Relaxed point defects in MgBe2Se3 (Cc)

Each is one defect in a periodic cell, named by the atoms that it adds and removes. Nearby atoms may have rearranged, and its site needn't be the most stable one. Unless it was free, the lattice is the bulk crystal's, which may come from another functional.

One Se vacancy (Be16Mg8Se23, charge +2), loosely relaxed in r2SCAN:
47
Lattice="-5.3854 5.7942 6.2289 -5.3854 -5.7942 6.2289 7.8606 5.7942 6.2244" pbc="T T T"
Mg -1.034 -1.025 3.064
Se -2.154 1.187 3.687
Be -2.053 4.727 6.149
Mg -5.392 -4.82 6.239
Mg -2.087 0.998 6.196
Be 4.589 4.848 6.22
Be 1.309 2.844 6.819
Se 0.104 4.607 6.783
Se -3.265 -1.226 6.861
Se 0.335 0.924 7.032
Se -3.281 3.074 7.001
Se 3.43 3.092 7.09
Be -7.005 -2.735 9.012
Be -2.763 6.299 9.078
Mg -2.948 -0.675 9.243
Be -6.422 0.996 9.268
Be 0.228 0.961 9.329
Be -3.137 2.975 9.271
Be 3.546 6.754 9.281
Be 3.549 2.993 9.371
Mg 0.224 4.802 9.352
Se -4.331 1.233 9.976
Se 2.344 1.214 9.958
Se -0.97 7.014 9.955
Se -7.327 -0.933 10.116
Se -1.014 2.691 10.078
Se -4.018 4.888 10.136
Se 2.333 8.464 10.109
Se -0.679 -0.961 10.188
Se -7.594 2.702 10.161
Se 2.624 4.883 10.16
Be -0.892 2.811 12.336
Be -7.418 2.816 12.416
Be -4.074 4.832 12.422
Be 2.48 4.868 12.407
Be 2.456 8.602 12.376
Mg -4.127 1.041 12.481
Mg -0.844 6.765 12.473
Se 1.321 10.394 13.039
Se 1.244 3.104 13.128
Se -1.994 4.601 13.066
Se -8.329 0.882 13.2
Se -1.726 0.934 13.249
Se -5.329 3.137 13.241
Se 1.565 6.737 13.254
Be -5.151 2.987 15.488
Mg -1.936 4.818 15.579

One Se vacancy (Be16Mg8Se23, charge -2), loosely relaxed in r2SCAN:
47
Lattice="-5.3854 5.7942 6.2289 -5.3854 -5.7942 6.2289 7.8606 5.7942 6.2244" pbc="T T T"
Mg -1.061 -0.99 3.052
Se -2.183 1.171 3.82
Se 1.155 2.752 3.799
Be -2.754 -3.041 6.109
Be 1.232 2.85 6.124
Be 4.556 4.901 6.125
Mg -5.248 -4.487 6.193
Be -4.416 -1.68 6.199
Be -1.997 4.719 6.245
Mg -2.467 0.674 6.356
Se 6.713 4.827 6.753
Se 0.139 4.627 6.89
Se 0.218 0.988 6.969
Se -3.26 3.061 7.043
Se 3.364 3.144 6.958
Se -2.951 6.545 7.079
Mg -3.17 -1.031 8.658
Be 0.2 0.972 9.246
Be 3.547 2.985 9.225
Be -6.412 -2.824 9.335
Be -6.355 1.023 9.299
Be -3.136 2.949 9.31
Be -3.074 6.714 9.318
Be 3.585 6.768 9.342
Mg 0.345 4.78 9.434
Se 2.343 1.198 9.883
Se -4.219 1.106 9.95
Se -0.926 6.943 9.964
Se -0.823 -0.903 10.068
Se -7.614 2.696 10.119
Se -7.306 -0.931 10.207
Se -0.969 2.722 10.159
Se -4.051 4.84 10.176
Se 2.314 8.494 10.159
Se 2.783 4.824 10.26
Be -0.841 2.883 12.449
Mg -4.214 1.092 12.461
Be -4.213 4.854 12.464
Mg -0.794 6.833 12.489
Be 2.411 8.704 12.494
Se -2.041 4.666 13.084
Se -1.768 0.991 13.287
Se -5.469 3.167 13.266
Se 1.298 3.238 13.326
Se 1.537 6.858 13.326
Be -5.215 3.017 15.514
Mg -1.854 4.787 15.605

One Se vacancy (Be16Mg8Se23, charge -1, atomic moments summing to 0.4 μB), loosely relaxed in r2SCAN:
47
Lattice="-5.3854 5.7942 6.2289 -5.3854 -5.7942 6.2289 7.8606 5.7942 6.2244" pbc="T T T"
Mg -1.063 -0.994 3.086
Se -2.185 1.176 3.812
Se 1.153 2.775 3.83
Be 1.213 2.867 6.143
Be 4.505 4.858 6.133
Be -2.531 -2.864 6.191
Be -4.553 -1.528 6.211
Be -2.027 4.814 6.221
Mg -2.33 0.788 6.356
Se 6.64 4.663 6.794
Se 0.108 4.659 6.883
Se 0.247 0.977 6.986
Se -3.264 3.112 7.027
Se 3.341 3.107 6.979
Mg -3.151 -1.016 8.733
Be 3.53 2.973 9.248
Be -6.382 -2.826 9.339
Be -6.36 1.005 9.313
Be 0.202 0.965 9.265
Be -3.129 2.973 9.296
Be -3.089 6.754 9.316
Be 3.581 6.768 9.332
Mg 0.311 4.795 9.419
Se -4.218 1.129 9.928
Se 2.341 1.173 9.911
Se -0.943 6.96 9.955
Se -0.82 -0.913 10.074
Se -7.636 2.716 10.149
Se -0.966 2.718 10.142
Se 2.306 8.481 10.137
Se -7.311 -0.929 10.18
Se -4.045 4.861 10.161
Se 2.756 4.825 10.253
Mg 2.471 1.024 12.438
Mg -4.202 1.093 12.443
Be -0.82 2.862 12.418
Be -4.189 4.857 12.437
Mg -0.764 6.816 12.481
Be 2.434 8.629 12.462
Se -2.016 4.642 13.068
Se -5.496 3.18 13.231
Se -8.391 0.891 13.288
Se -1.757 0.981 13.278
Se 1.394 3.142 13.288
Se 1.608 6.755 13.317
Be -5.232 3.011 15.506
Mg -1.859 4.772 15.584

One Se vacancy (Be16Mg8Se23, charge -3, atomic moments summing to 0.3 μB), loosely relaxed in r2SCAN:
47
Lattice="-5.3854 5.7942 6.2289 -5.3854 -5.7942 6.2289 7.8606 5.7942 6.2244" pbc="T T T"
Mg -1.043 -0.985 3.094
Se 1.161 2.778 3.797
Se -2.197 1.163 3.858
Mg -5.259 -4.5 6.135
Be -3.072 -3.061 6.056
Be -4.717 -1.865 6.139
Be 1.274 2.871 6.113
Be 4.583 4.905 6.129
Be -2.012 4.766 6.247
Be -5.408 2.926 6.294
Mg -2.321 0.721 6.44
Se 6.73 4.827 6.786
Se 0.3 1.012 6.943
Se 0.14 4.643 6.87
Se -3.241 3.094 7.047
Se 3.386 3.163 6.964
Se -2.953 6.579 7.102
Mg -3.116 -1.11 8.437
Be 0.167 0.948 9.214
Be -6.355 1.054 9.337
Be -3.144 2.919 9.309
Be 3.527 2.97 9.254
Be -3.073 6.739 9.328
Be -6.428 -2.835 9.365
Mg 0.296 4.783 9.399
Be 3.567 6.765 9.37
Se 2.312 1.156 9.839
Se -4.222 1.079 9.949
Se -0.912 6.963 9.964
Se -0.808 -0.918 10.08
Se -0.981 2.71 10.145
Se -7.307 -0.917 10.214
Se -7.639 2.729 10.156
Se -4.024 4.844 10.188
Se 2.705 4.818 10.224
Se 2.349 8.514 10.198
Be -0.859 2.854 12.449
Mg -4.204 1.109 12.455
Be -4.121 4.87 12.479
Mg -0.746 6.873 12.482
Se -1.967 4.698 13.06
Se -1.772 0.976 13.309
Se -5.307 3.202 13.323
Se 1.201 3.155 13.354
Se 1.572 6.87 13.353
Be -5.148 3.037 15.534
Mg -1.838 4.789 15.583

One Mg vacancy (Be16Mg7Se24, charge -2), relaxed in r2SCAN:
47
Lattice="-5.3854 5.7942 6.2289 -5.3854 -5.7942 6.2289 7.8606 5.7942 6.2244" pbc="T T T"
Mg -1.027 -0.994 2.979
Se -2.191 1.173 3.707
Se 1.085 2.682 3.88
Mg -2.075 1.003 6.212
Be 1.241 2.818 6.158
Be 4.657 4.806 6.193
Be -2.079 4.894 6.211
Se -3.235 -1.179 6.818
Se 0.082 4.617 6.819
Se 0.338 0.94 7.036
Se -3.262 3.096 7.017
Se 3.359 3.103 7.002
Be -6.454 -2.806 9.204
Be -3.079 6.754 9.206
Mg -3.107 -1.027 9.319
Be -6.414 0.963 9.298
Be 0.31 0.994 9.33
Be 3.461 2.92 9.309
Be -3.112 2.98 9.293
Mg 0.205 4.774 9.333
Be 3.544 6.755 9.298
Se -4.267 1.165 9.941
Se -0.956 6.963 9.938
Se -7.343 -0.93 10.149
Se -0.707 -0.931 10.129
Se 2.334 1.232 10.082
Se -7.597 2.706 10.106
Se -0.996 2.698 10.141
Se -4.023 4.861 10.147
Se 2.33 8.485 10.109
Se 2.598 4.865 10.151
Be -7.509 2.753 12.412
Be -4.107 4.831 12.418
Be 2.456 4.758 12.446
Be 2.409 8.659 12.424
Mg -4.133 1.009 12.457
Be -0.762 2.837 12.464
Mg -0.837 6.797 12.459
Se 1.372 10.492 12.967
Se -1.997 4.623 13.102
Se -8.438 0.93 13.222
Se 1.326 3.027 13.212
Se -5.335 3.102 13.236
Se -1.729 0.928 13.261
Se 1.57 6.722 13.259
Be -5.181 2.973 15.521
Mg -1.936 4.896 15.649

One Mg vacancy (Be16Mg7Se24, charge -1, atomic moments summing to 0.6 μB), relaxed in r2SCAN:
47
Lattice="-5.3854 5.7942 6.2289 -5.3854 -5.7942 6.2289 7.8606 5.7942 6.2244" pbc="T T T"
Mg -1.006 -0.989 2.974
Se -2.176 1.167 3.703
Se 1.098 2.666 3.887
Mg -2.058 1.008 6.22
Be 1.244 2.821 6.18
Be 4.646 4.799 6.205
Be -2.073 4.885 6.198
Se -3.221 -1.177 6.813
Se 0.081 4.616 6.811
Se -3.256 3.1 7.008
Se 3.36 3.083 7.05
Se 0.361 0.937 7.07
Be -6.403 -2.857 9.219
Be -3.077 6.746 9.201
Mg -3.129 -1.02 9.318
Be -6.408 0.961 9.288
Be -3.134 2.986 9.286
Mg 0.196 4.786 9.319
Be 3.556 6.768 9.284
Be 0.218 0.983 9.372
Be 3.491 2.973 9.364
Se -4.276 1.174 9.938
Se -0.962 6.969 9.931
Se -7.321 -0.951 10.114
Se -0.731 -0.947 10.146
Se 2.284 1.242 10.106
Se -7.593 2.707 10.099
Se -1.02 2.71 10.141
Se 2.6 4.89 10.142
Se 2.323 8.471 10.111
Se -4.023 4.866 10.155
Be -7.503 2.753 12.413
Be -0.805 2.83 12.437
Be -4.105 4.82 12.435
Be 2.499 4.807 12.41
Mg -0.836 6.796 12.444
Be 2.436 8.643 12.408
Mg -4.138 1.011 12.452
Se 1.382 10.479 12.937
Se -1.99 4.63 13.136
Se -8.454 0.927 13.201
Se -5.338 3.102 13.236
Se 1.323 3.074 13.151
Se -1.727 0.922 13.256
Se 1.568 6.722 13.252
Be -5.187 2.971 15.51
Mg -1.922 4.855 15.696

One Be vacancy (Be15Mg8Se24, charge -2), relaxed in r2SCAN:
47
Lattice="-5.3854 5.7942 6.2289 -5.3854 -5.7942 6.2289 7.8606 5.7942 6.2244" pbc="T T T"
Mg -1.034 -0.996 3.115
Se -2.222 1.18 3.703
Se 1.008 2.625 3.762
Mg -5.354 -4.724 6.21
Mg -1.974 1.03 6.231
Be -1.982 4.848 6.194
Be 4.621 4.8 6.261
Se -3.225 -1.142 6.812
Se 0.073 4.579 6.783
Se -3.256 3.097 7.004
Se 0.344 0.872 7.068
Se 3.461 3.172 7.112
Be -6.402 -2.837 9.223
Mg 0.169 4.779 9.235
Be 0.214 0.906 9.251
Be -6.384 0.959 9.303
Be -3.124 2.96 9.292
Be 3.56 3.005 9.279
Be -3.143 6.78 9.257
Be 3.523 6.764 9.291
Mg -3.147 -1.104 9.355
Se -4.257 1.145 9.935
Se 2.363 1.189 9.939
Se -0.996 6.951 9.959
Se -7.336 -0.938 10.116
Se -0.998 2.674 10.108
Se 2.577 4.879 10.146
Se 2.306 8.489 10.134
Se -0.73 -0.956 10.197
Se -7.576 2.691 10.169
Se -4.026 4.836 10.162
Be -7.451 2.827 12.438
Be -0.875 2.835 12.373
Be 2.502 4.855 12.398
Be 2.485 8.629 12.42
Mg -4.2 0.922 12.464
Be -4.171 4.831 12.478
Mg -0.905 6.877 12.48
Se -2.004 4.627 13.051
Se 1.391 10.471 13.058
Se -8.356 0.929 13.23
Se 1.246 3.132 13.181
Se -1.753 0.953 13.255
Se -5.334 3.056 13.272
Se 1.552 6.745 13.253
Be -5.235 2.959 15.551
Mg -1.884 4.798 15.558

One Be vacancy (Be15Mg8Se24, charge -1, atomic moments summing to 0.6 μB), relaxed in r2SCAN:
47
Lattice="-5.3854 5.7942 6.2289 -5.3854 -5.7942 6.2289 7.8606 5.7942 6.2244" pbc="T T T"
Mg -1.039 -1.004 3.113
Se -2.23 1.169 3.712
Se 1.002 2.648 3.747
Mg -5.362 -4.747 6.201
Mg -2.028 1.01 6.232
Be -1.998 4.828 6.174
Be 4.611 4.828 6.25
Se 0.086 4.596 6.742
Se -3.25 -1.172 6.854
Se 0.334 0.844 7.022
Se -3.257 3.102 7.002
Se 3.446 3.169 7.095
Be -6.467 -2.835 9.24
Mg 0.204 4.767 9.23
Be -6.393 0.966 9.306
Be 0.243 0.952 9.251
Be -3.116 2.96 9.28
Be 3.574 3.006 9.281
Be -3.108 6.73 9.305
Be 3.515 6.766 9.295
Mg -3.118 -1.036 9.397
Se -4.267 1.166 9.942
Se 2.372 1.198 9.925
Se -0.975 6.944 9.954
Se -7.353 -0.931 10.115
Se -0.987 2.683 10.097
Se 2.592 4.871 10.149
Se 2.306 8.486 10.137
Se -0.702 -0.938 10.18
Se -7.579 2.692 10.182
Se -4.022 4.827 10.156
Be -7.455 2.822 12.449
Be -0.869 2.832 12.378
Be -4.144 4.802 12.444
Be 2.487 4.852 12.416
Be 2.476 8.623 12.419
Mg -4.182 0.964 12.464
Mg -0.898 6.865 12.48
Se -1.998 4.623 13.045
Se 1.372 10.456 13.059
Se 1.254 3.12 13.193
Se -8.362 0.928 13.267
Se -1.75 0.956 13.256
Se -5.339 3.073 13.273
Se 1.547 6.744 13.262
Be -5.219 2.961 15.547
Mg -1.899 4.792 15.551

One interstitial Se atom (Be16Mg8Se25, charge -2), loosely relaxed in r2SCAN:
49
Lattice="-5.3854 5.7942 6.2289 -5.3854 -5.7942 6.2289 7.8606 5.7942 6.2244" pbc="T T T"
Mg -1.15 -0.925 3.142
Be -0.934 2.968 3.21
Se -2.224 1.246 3.87
Se 1.177 2.696 3.948
Be -2.119 -2.878 6.171
Be -5.333 -1.001 6.248
Be 1.326 2.926 6.219
Be 4.44 4.838 6.226
Mg -5.334 -4.958 6.266
Be -1.529 5.051 6.286
Mg -2.12 1.399 6.445
Se -4.047 3.123 6.44
Se 0.689 5.086 6.567
Se -3.186 -1.016 6.829
Se 6.471 4.604 6.855
Se 0.414 0.959 7.085
Se 3.4 3.025 7.07
Se -1.567 3.556 7.86
Be -3.566 3.261 8.577
Mg 0.219 4.63 9.217
Be -6.387 0.98 9.273
Be -3.087 6.754 9.268
Mg -3.187 -0.915 9.352
Be 3.533 2.892 9.352
Be 3.485 6.7 9.42
Be 0.344 0.907 9.46
Se -4.233 1.396 9.656
Se -0.991 6.848 9.92
Se 2.509 1.003 9.988
Se 2.055 8.37 9.993
Se -7.604 2.7 10.137
Se -4.111 4.919 10.09
Se -0.784 -0.982 10.156
Se -7.174 -0.907 10.243
Se 2.598 4.771 10.207
Se -0.618 2.533 10.588
Mg -3.707 1.528 12.119
Be 1.86 8.462 12.231
Mg -1.042 6.63 12.427
Be -4.12 4.854 12.456
Be -0.566 2.704 12.694
Se -8.297 0.995 13.246
Se -5.395 3.142 13.167
Se -2.004 4.453 13.208
Se 1.315 6.563 13.255
Se -1.658 0.925 13.442
Se 1.508 3.013 13.436
Be -5.356 2.9 15.42
Mg -1.764 4.551 15.8

One interstitial Se atom (Be16Mg8Se25, charge -1, atomic moments summing to 0.7 μB), relaxed in r2SCAN:
49
Lattice="-5.3854 5.7942 6.2289 -5.3854 -5.7942 6.2289 7.8606 5.7942 6.2244" pbc="T T T"
Mg -1.212 -0.901 3.139
Se -2.231 1.282 3.866
Se 1.17 2.709 3.933
Mg -5.353 -4.882 6.224
Be -2.113 -2.918 6.178
Be -5.329 -0.964 6.221
Be 1.334 2.87 6.198
Be 4.474 4.853 6.186
Be -1.804 4.872 6.365
Mg -2.097 1.312 6.463
Se -3.865 3.218 6.554
Se 0.464 4.901 6.628
Se -3.19 -1.051 6.82
Se 6.514 4.646 6.84
Se 3.405 3.066 7.043
Se 0.431 0.944 7.055
Se -1.679 3.326 8.243
Be -3.701 3.204 8.789
Mg 0.295 4.764 9.207
Mg -3.148 -0.934 9.327
Be -6.416 0.96 9.3
Be 3.556 2.917 9.324
Be -3.107 6.76 9.285
Be -6.331 -2.808 9.411
Be 0.455 0.852 9.362
Be 3.524 6.743 9.371
Se -4.28 1.315 9.769
Se 2.586 0.99 9.937
Se -0.987 6.886 9.917
Se 2.128 8.423 10.002
Se -0.744 -0.946 10.134
Se -7.595 2.7 10.141
Se -4.188 4.95 10.116
Se -7.219 -0.929 10.232
Se 2.66 4.824 10.176
Se -0.331 2.575 10.486
Be 1.989 8.555 12.228
Mg -3.936 1.328 12.258
Be -4.142 4.835 12.404
Mg -0.963 6.7 12.422
Be -0.637 2.764 12.622
Se -1.999 4.5 13.064
Se -5.401 3.145 13.2
Se 1.406 6.648 13.245
Se -8.329 0.957 13.275
Se -1.7 0.951 13.348
Se 1.458 3.064 13.396
Be -5.325 2.933 15.451
Mg -1.733 4.579 15.604

One interstitial Mg atom (Be16Mg9Se24, charge +2), loosely relaxed in r2SCAN:
49
Lattice="-5.3854 5.7942 6.2289 -5.3854 -5.7942 6.2289 7.8606 5.7942 6.2244" pbc="T T T"
Mg -1.089 -1.032 3.175
Se -2.222 1.164 3.736
Se 1.067 2.666 3.942
Mg -2.109 0.957 6.229
Be 1.09 2.92 6.215
Be -2.063 4.82 6.204
Be 4.522 4.92 6.222
Be -5.219 2.752 6.316
Se -3.259 -1.211 6.858
Se 0.03 4.655 6.915
Se 0.329 0.893 7.048
Se 3.33 3.091 7.009
Se -3.191 3.086 7.079
Be -3.161 6.756 9.21
Be -6.496 -2.832 9.305
Be -6.415 0.943 9.332
Be 0.246 0.951 9.337
Be -3.097 2.928 9.343
Be 3.512 2.923 9.35
Be 3.521 6.708 9.345
Mg -3.149 -1.008 9.352
Mg 0.212 4.706 9.433
Se 2.34 1.147 9.956
Se -4.29 1.168 9.968
Se -0.997 6.929 9.955
Se -7.636 2.648 10.148
Se -7.332 -0.955 10.186
Se -0.725 -0.967 10.178
Se -1.001 2.628 10.166
Se -4.026 4.843 10.19
Se 2.614 4.818 10.166
Se 2.282 8.45 10.175
Mg -2.625 6.661 11.941
Mg 0.092 8.152 11.944
Be -7.559 2.781 12.41
Be -0.85 2.795 12.423
Be 2.491 4.801 12.424
Mg -4.141 0.976 12.458
Mg 2.397 1.008 12.457
Be -4.199 4.614 12.495
Se -2.058 4.53 13.108
Se 1.299 10.345 13.094
Se -8.441 0.896 13.249
Se -1.763 0.937 13.313
Se -5.44 3.007 13.253
Se 1.25 3.108 13.267
Se 1.592 6.693 13.3
Be -5.231 2.981 15.45
Mg -1.866 4.78 15.597

One interstitial Mg atom (Be16Mg9Se24, charge +1, atomic moments summing to 0.4 μB), loosely relaxed in r2SCAN:
49
Lattice="-5.3854 5.7942 6.2289 -5.3854 -5.7942 6.2289 7.8606 5.7942 6.2244" pbc="T T T"
Mg -1.087 -1.019 3.179
Se -2.236 1.177 3.733
Se 0.974 2.683 3.834
Be 1.169 2.742 6.101
Mg -2.112 0.948 6.245
Be -2.027 4.797 6.196
Be -5.208 2.774 6.319
Be 4.542 4.925 6.281
Se -3.28 -1.221 6.838
Se 0.088 4.537 6.849
Se 0.265 0.847 7.084
Se -3.195 3.087 7.08
Se 3.407 3.123 7.086
Be -6.519 -2.802 9.248
Mg -3.163 -1.029 9.336
Be 0.186 0.948 9.328
Be -6.411 0.95 9.333
Be -3.124 2.932 9.346
Be 3.519 6.708 9.336
Be -3.175 6.782 9.258
Be 3.544 2.947 9.376
Mg 0.21 4.701 9.37
Se -4.29 1.154 9.978
Se 2.312 1.176 9.957
Se -0.973 6.93 9.95
Se -0.74 -0.975 10.213
Se -7.355 -0.94 10.173
Se -1.027 2.642 10.161
Se -7.613 2.655 10.179
Se -4.041 4.845 10.191
Se 2.595 4.831 10.165
Se 2.283 8.457 10.186
Mg -2.525 6.67 12.005
Mg 0.11 8.209 11.95
Be -7.55 2.775 12.432
Be -0.878 2.81 12.412
Be 2.468 4.795 12.412
Mg -4.17 0.931 12.471
Mg 2.448 1.036 12.454
Be -4.211 4.653 12.494
Se -2.072 4.518 13.147
Se 1.343 10.387 13.095
Se 1.209 3.11 13.224
Se -8.396 0.877 13.276
Se -1.777 0.946 13.304
Se -5.424 3.007 13.259
Se 1.594 6.701 13.297
Be -5.227 2.983 15.456
Mg -1.893 4.808 15.627

One interstitial Be atom (Be17Mg8Se24, charge +2), relaxed in r2SCAN:
49
Lattice="-5.3854 5.7942 6.2289 -5.3854 -5.7942 6.2289 7.8606 5.7942 6.2244" pbc="T T T"
Mg -1.051 -1.049 3.06
Se -2.182 1.165 3.634
Se 1.086 2.684 3.889
Mg -2.167 0.849 6.087
Be 1.32 2.841 6.111
Be 4.607 4.822 6.141
Be -2.031 4.893 6.139
Se -3.264 -1.249 6.837
Se 0.119 4.629 6.857
Se 0.259 1.018 7.03
Se -3.069 3.07 7.049
Se 3.377 3.125 6.991
Be -0.949 2.849 7.744
Be -6.412 -2.815 9.293
Mg -3.107 -1.016 9.329
Be 0.265 0.925 9.321
Be -6.402 0.971 9.293
Be -3.163 2.98 9.33
Be 3.518 2.971 9.261
Be 3.559 6.739 9.253
Be -3.083 6.77 9.28
Mg 0.277 4.931 9.425
Se -4.274 1.166 9.927
Se 2.356 1.188 9.908
Se -0.981 7.028 9.933
Se -0.971 2.737 10.028
Se 2.313 8.461 10.033
Se -7.316 -0.936 10.136
Se -0.701 -0.919 10.12
Se -7.62 2.667 10.1
Se -4.033 4.873 10.12
Se 2.661 4.856 10.132
Be 2.15 8.523 12.216
Be -4.094 4.698 12.328
Mg 2.487 1.007 12.412
Mg -4.101 1.108 12.422
Be -7.493 2.791 12.359
Be 2.508 4.808 12.383
Mg -0.85 6.815 12.439
Be -0.802 2.848 12.58
Se -2.01 4.628 13.04
Se 1.354 10.384 13.003
Se -8.361 0.917 13.249
Se -1.717 0.927 13.211
Se -5.375 3.129 13.214
Se 1.303 3.105 13.232
Se 1.569 6.694 13.236
Be -5.205 3.003 15.48
Mg -1.869 4.797 15.569

One interstitial Be atom (Be17Mg8Se24, charge +1, atomic moments summing to 0.5 μB), relaxed in r2SCAN:
49
Lattice="-5.3854 5.7942 6.2289 -5.3854 -5.7942 6.2289 7.8606 5.7942 6.2244" pbc="T T T"
Mg -1.036 -1.003 3.08
Se -2.187 1.184 3.703
Se 1.092 2.68 3.894
Be 1.297 2.798 6.123
Be -2.166 4.863 6.11
Be -5.34 -0.944 6.178
Mg -2.164 1.048 6.22
Be 4.551 4.856 6.157
Se -3.223 -1.175 6.8
Se -3.433 3.167 6.849
Se 6.635 4.641 6.796
Se -0.012 4.533 6.881
Se 0.344 0.923 7.005
Se 3.342 3.137 6.997
Be -0.751 2.664 7.931
Be -3.088 2.922 9.108
Be -6.413 -2.816 9.314
Mg -3.112 -1.021 9.294
Be 0.296 0.885 9.337
Be -6.383 0.981 9.251
Be 3.517 2.98 9.271
Be -3.088 6.754 9.272
Be 3.551 6.767 9.285
Mg 0.245 4.894 9.447
Se -4.25 1.169 9.892
Se 2.383 1.171 9.924
Se -0.984 7.019 9.923
Se 2.285 8.482 10.04
Se -7.309 -0.912 10.117
Se -0.715 -0.937 10.117
Se -7.606 2.688 10.085
Se -0.946 2.692 10.126
Se -3.982 4.818 10.068
Se 2.641 4.861 10.139
Be -7.485 2.827 12.343
Be -4.021 4.639 12.286
Be 2.321 8.649 12.286
Mg -4.142 1.014 12.407
Mg 2.464 0.995 12.434
Mg -0.844 6.846 12.435
Be -0.74 2.837 12.597
Se -1.955 4.624 13.022
Se -8.372 0.958 13.236
Se -1.755 0.951 13.243
Se -5.35 3.094 13.184
Se 1.554 6.737 13.215
Se 1.346 3.116 13.269
Be -5.194 2.988 15.466
Mg -1.859 4.773 15.55

Se in place of one Mg atom (Be16Mg7Se25, charge +2), loosely relaxed in r2SCAN:
48
Lattice="-5.3854 5.7942 6.2289 -5.3854 -5.7942 6.2289 7.8606 5.7942 6.2244" pbc="T T T"
Mg -1.028 -0.986 3.17
Se -2.206 1.177 3.728
Se 1.085 2.67 3.906
Be -5.271 -0.9 6.124
Be -2.005 4.76 6.131
Mg -2.043 1.026 6.246
Be 1.226 2.806 6.183
Be 4.498 4.85 6.165
Se -3.207 -1.174 6.819
Se 0.09 4.607 6.817
Se -3.267 3.126 6.991
Se 3.371 3.086 7.038
Se 0.382 0.922 7.08
Mg -3.144 -1.008 9.334
Be 0.101 0.941 9.325
Be -6.369 0.968 9.285
Be -3.142 2.976 9.274
Be 3.569 3.056 9.304
Mg 0.191 4.78 9.321
Be 3.54 6.769 9.291
Be -6.405 -2.866 9.355
Be -3.099 6.752 9.357
Se -4.273 1.187 9.929
Se 2.323 1.171 9.926
Se -0.968 6.97 9.905
Se -7.297 -0.943 10.104
Se -7.604 2.682 10.111
Se -1.019 2.687 10.108
Se 2.606 4.871 10.127
Se 2.295 8.466 10.116
Se -0.737 -0.951 10.157
Se -4.009 4.858 10.153
Be -0.934 2.773 12.345
Mg -4.165 1.011 12.432
Se 2.47 1.017 12.432
Be -7.411 2.885 12.368
Be -4.101 4.821 12.413
Mg -0.825 6.8 12.411
Be 2.528 8.551 12.351
Se -1.958 4.611 13.056
Se 1.232 10.324 13.072
Se -5.319 3.121 13.239
Se 1.238 3.15 13.211
Se 1.577 6.713 13.248
Se -8.226 0.944 13.271
Se -1.763 0.927 13.262
Be -5.21 2.979 15.505
Mg -1.828 4.692 15.554

Se in place of one Mg atom (Be16Mg7Se25, charge -2), loosely relaxed in r2SCAN:
48
Lattice="-5.3854 5.7942 6.2289 -5.3854 -5.7942 6.2289 7.8606 5.7942 6.2244" pbc="T T T"
Mg -1.066 -1.024 2.945
Be -0.733 2.677 3.127
Se -2.194 1.111 3.778
Se 1.294 2.584 4.107
Be 4.63 4.748 6.18
Be -1.976 4.803 6.199
Mg -2.119 0.998 6.267
Be 1.336 2.75 6.316
Se -3.258 -1.184 6.825
Se 0.146 4.545 6.882
Se -3.291 3.111 6.985
Se 0.275 0.92 7.079
Se 3.421 3.047 7.095
Se -5.515 -3.682 7.332
Be -3.191 2.951 9.232
Mg -3.141 -1.086 9.329
Be -6.385 0.913 9.344
Be 0.286 0.911 9.343
Be -2.95 6.676 9.322
Be 3.577 6.782 9.259
Be 3.503 2.874 9.363
Mg 0.251 4.681 9.397
Se -4.263 1.126 9.964
Se -1.103 2.632 10.021
Se -0.839 6.887 10.013
Se -7.232 -1.038 10.143
Se -0.733 -0.99 10.135
Se 2.326 1.185 10.095
Se -4.067 4.834 10.128
Se 2.666 4.874 10.102
Se 2.359 8.486 10.085
Se -7.582 2.654 10.154
Be -1.133 2.819 12.235
Be 2.455 4.923 12.332
Be -7.487 2.75 12.447
Be -4.253 4.849 12.395
Be 2.42 8.672 12.384
Mg -4.178 0.962 12.482
Mg -0.801 6.742 12.521
Se 1.326 10.431 12.934
Se 0.692 3.669 13.011
Se -2.194 4.649 13.065
Se -1.755 0.902 13.223
Se -8.214 0.856 13.32
Se -5.356 3.075 13.251
Se 1.627 6.808 13.288
Be -5.158 2.943 15.535
Mg -1.852 4.866 15.63

Se in place of one Mg atom (Be16Mg7Se25, charge -4), relaxed in r2SCAN:
48
Lattice="-5.3854 5.7942 6.2289 -5.3854 -5.7942 6.2289 7.8606 5.7942 6.2244" pbc="T T T"
Be 1.431 1.027 2.566
Mg -1.028 -0.609 2.78
Be -0.875 2.732 3.404
Se -2.307 1.156 4.104
Se 1.22 2.641 4.255
Be 4.661 4.647 6.137
Be -1.838 4.795 6.203
Be 1.399 2.745 6.422
Mg -2.208 0.892 6.54
Se -3.29 -1.377 6.901
Se 3.541 2.881 7.048
Se -3.234 3.15 7.011
Se 0.232 4.533 7.047
Se 0.253 0.902 7.12
Se -6.036 1.04 7.061
Se -5.722 -4.006 7.82
Be -3.251 2.982 9.24
Be -6.333 0.965 9.316
Be 3.593 2.868 9.296
Be 3.649 6.832 9.251
Be 0.238 8.655 9.335
Mg -3.165 -1.146 9.403
Be 0.28 0.938 9.365
Mg 0.303 4.697 9.734
Se -4.247 1.101 10.026
Se -1.189 2.611 9.969
Se 2.842 4.915 9.967
Se -0.863 6.919 9.967
Se -7.241 -1.012 10.101
Se -0.718 -1.004 10.104
Se 2.317 1.265 10.15
Se -7.493 2.756 10.052
Se -4.135 4.847 10.122
Se 2.41 8.522 10.066
Be -1.102 2.865 12.202
Be 2.61 4.944 12.208
Be -7.444 2.668 12.335
Se 0.686 4.025 12.358
Be -4.302 4.824 12.41
Mg -0.574 6.42 12.402
Be 2.507 8.672 12.359
Mg -4.099 0.936 12.576
Se 1.348 10.374 12.833
Se -8.181 0.794 13.111
Se -2.288 4.6 13.123
Se -1.615 0.914 13.222
Se -5.369 3.044 13.24
Mg -1.892 4.943 15.66
